Relaxed crystal structures

NiIrSbO6 (P42nm), relaxed in r2SCAN+U:
{"group": "P4_2nm", "cell": {"a": 4.574, "c": 9.334}, "sites": [["Ni", "2a", 0, 0, 0], ["Ir", "2a", 0, 0, 0.3356], ["Sb", "2a", 0, 0, 0.6685], ["O", "4c", 0.1909, 0.1909, 0.4981], ["O", "4c", 0.1934, 0.1934, 0.1701], ["O", "4c", 0.2015, 0.2015, 0.8314]]}

NiRuO3(OH) (Pm), relaxed in r2SCAN+U:
{"group": "Pm", "cell": {"a": 4.861, "b": 2.966, "c": 4.436, "beta": 90.01}, "sites": [["Ru", "1a", 0, 0, 0], ["Ni", "1b", 0.5188, 0.5, 0.5191], ["O", "1a", 0.3587, 0, 0.2557], ["O", "1a", 0.6772, 0, 0.7666], ["O", "1b", 0.1686, 0.5, 0.7784], ["O", "1b", 0.8577, 0.5, 0.2436], ["H", "1a", 0.4852, 0, 0.0807]]}

NiOsO3(OH) (Pm), relaxed in r2SCAN+U:
{"group": "Pm", "cell": {"a": 4.884, "b": 3.004, "c": 4.434, "beta": 90.01}, "sites": [["Os", "1a", 0, 0, 0], ["Ni", "1b", 0.5168, 0.5, 0.5193], ["O", "1a", 0.3558, 0, 0.2513], ["O", "1a", 0.6761, 0, 0.766], ["O", "1b", 0.166, 0.5, 0.7769], ["O", "1b", 0.855, 0.5, 0.2405], ["H", "1a", 0.485, 0, 0.0782]]}

Li3Mg2Ni2RuO8 (Cmm2), relaxed in r2SCAN+U:
{"group": "Cmm2", "cell": {"a": 5.896, "b": 8.326, "c": 5.874}, "sites": [["Ru", "2a", 0, 0, 0.994], ["Li", "2b", 0, 0.5, 1.0024], ["Ni", "4c", 0.25, 0.25, 0.2607], ["Mg", "2a", 0, 0, 0.5059], ["Mg", "2b", 0, 0.5, 0.5153], ["Li", "4c", 0.25, 0.25, 0.7463], ["O", "4e", 0, 0.2329, 0.0124], ["O", "4d", 0.2388, 0, 0.2468], ["O", "4e", 0, 0.2543, 0.4982], ["O", "4d", 0.2368, 0, 0.7638]]}

Li2Mg2Ni2IrO8 (Cmm2), relaxed in r2SCAN+U:
{"group": "Cmm2", "cell": {"a": 5.92, "b": 8.423, "c": 5.812}, "sites": [["Ir", "2a", 0, 0, 0.996], ["Ni", "4c", 0.25, 0.25, 0.2603], ["Mg", "2a", 0, 0, 0.5048], ["Mg", "2b", 0, 0.5, 0.5242], ["Li", "4c", 0.25, 0.25, 0.7538], ["O", "4e", 0, 0.2278, 0.0168], ["O", "4d", 0.2291, 0, 0.2492], ["O", "4e", 0, 0.2566, 0.4965], ["O", "4d", 0.2282, 0, 0.7593]]}

SrNiIrO6 (P312), relaxed in r2SCAN+U:
{"group": "P312", "cell": {"a": 5.007, "c": 5.425}, "sites": [["Sr", "1a", 0, 0, 0], ["Ni", "1d", "1/3", "2/3", 0.5], ["Ir", "1f", "2/3", "1/3", 0.5], ["O", "6l", 0.3677, 0.9916, 0.3077]]}

NiGeIrO6 (P312), relaxed in r2SCAN+U:
{"group": "P312", "cell": {"a": 4.972, "c": 4.328}, "sites": [["Ni", "1a", 0, 0, 0], ["Ge", "1d", "1/3", "2/3", 0.5], ["Ir", "1f", "2/3", "1/3", 0.5], ["O", "6l", 0.3488, 0.9942, 0.2646]]}

Li5Ni2Sc2RuO10 (C2), relaxed in r2SCAN+U:
{"group": "C2", "cell": {"a": 5.117, "b": 14.814, "c": 5.118, "beta": 107.74}, "sites": [["Ru", "2a", 0, -0.0002, 0], ["Li", "2b", 0, 0.5024, 0.5], ["Ni", "2a", 0, 0.601, 0], ["Ni", "2b", 0, 0.102, 0.5], ["Li", "2a", 0, 0.2033, 0], ["Li", "2b", 0, 0.7064, 0.5], ["Sc", "2a", 0, 0.7947, 0], ["Sc", "2b", 0, 0.3009, 0.5], ["Li", "2a", 0, 0.3963, 0], ["Li", "2b", 0, 0.8971, 0.5], ["O", "4c", 0.2348, 0.0054, 0.7647], ["O", "4c", 0.2337, 0.0896, 0.2328], ["O", "4c", 0.2503, 0.1996, 0.7447], ["O", "4c", 0.2481, 0.3, 0.251], ["O", "4c", 0.2625, 0.4019, 0.7625]]}

Li5MgNi2ScIrO10 (C2), relaxed in r2SCAN:
{"group": "C2", "cell": {"a": 5.073, "b": 14.74, "c": 5.074, "beta": 108.65}, "sites": [["Ir", "2a", 0, -0.0013, 0], ["Li", "2b", 0, 0.5003, 0.5], ["Ni", "2a", 0, 0.6044, 0], ["Ni", "2b", 0, 0.104, 0.5], ["Li", "2a", 0, 0.2083, 0], ["Li", "2b", 0, 0.7097, 0.5], ["Mg", "2a", 0, 0.7951, 0], ["Sc", "2b", 0, 0.2994, 0.5], ["Li", "2a", 0, 0.3877, 0], ["Li", "2b", 0, 0.8891, 0.5], ["O", "4c", 0.2325, 0.0105, 0.7592], ["O", "4c", 0.2369, 0.0897, 0.2346], ["O", "4c", 0.2496, 0.1959, 0.7457], ["O", "4c", 0.2481, 0.3002, 0.252], ["O", "4c", 0.2629, 0.4027, 0.7646]]}

Li3Mg2Ni2IrO8 (Cmm2), relaxed in r2SCAN+U:
{"group": "Cmm2", "cell": {"a": 5.91, "b": 8.336, "c": 5.894}, "sites": [["Ir", "2a", 0, 0, 0.996], ["Li", "2b", 0, 0.5, -0.0027], ["Ni", "4c", 0.25, 0.25, 0.2632], ["Mg", "2a", 0, 0, 0.5073], ["Mg", "2b", 0, 0.5, 0.5158], ["Li", "4c", 0.25, 0.25, 0.7405], ["O", "4e", 0, 0.2304, 0.0144], ["O", "4d", 0.2425, 0, 0.2481], ["O", "4e", 0, 0.2539, 0.4961], ["O", "4d", 0.2407, 0, 0.7581]]}

Li3Mg2Ni2RuO8 (Cmm2), relaxed in r2SCANh:
{"group": "Cmm2", "cell": {"a": 5.875, "b": 8.289, "c": 5.856}, "sites": [["Ru", "2a", 0, 0, 0.994], ["Li", "2b", 0, 0.5, 0.0019], ["Ni", "4c", 0.25, 0.25, 0.2599], ["Mg", "2a", 0, 0, 0.5056], ["Mg", "2b", 0, 0.5, 0.515], ["Li", "4c", 0.25, 0.25, 0.7453], ["O", "4e", 0, 0.2325, 0.0122], ["O", "4d", 0.2385, 0, 0.2461], ["O", "4e", 0, 0.2543, 0.4969], ["O", "4d", 0.2362, 0, 0.7642]]}
